Relaxed surfaces of SiP2 (Pnma)

Miller indices refer to the conventional cell with roughly a = 10.1 Å, b = 3.4 Å, c = 14.5 Å. A slab's termination, or an adsorbate's site, needn't be the most stable one. Unless it was free, the lattice is the bulk crystal's, which may come from another functional.

A (001) slab (16 P and 8 Si atoms), relaxed in r2SCAN:
24
Lattice="3.4414 0 0 0 10.3001 0 0 0 26.5969" pbc="T T F"
P 0.86 3 6.87
P 2.581 4.186 7.712
P 2.581 10.272 7.787
Si 0.86 1.285 8.355
P 0.86 7.312 8.884
Si 2.581 8.672 9.386
Si 2.581 3.511 9.936
P 0.86 2.152 10.439
Si 0.86 6.435 10.963
P 2.581 5.119 11.525
P 2.581 9.338 11.615
P 0.86 8.148 12.455
P 2.581 2.152 14.142
P 0.86 0.962 14.982
P 0.86 5.181 15.072
Si 2.581 3.865 15.634
P 2.581 8.148 16.157
Si 0.86 6.789 16.661
Si 0.86 1.628 17.211
P 2.581 2.988 17.713
Si 2.581 9.015 18.242
P 0.86 0.028 18.81
P 0.86 6.114 18.885
P 2.581 7.3 19.727
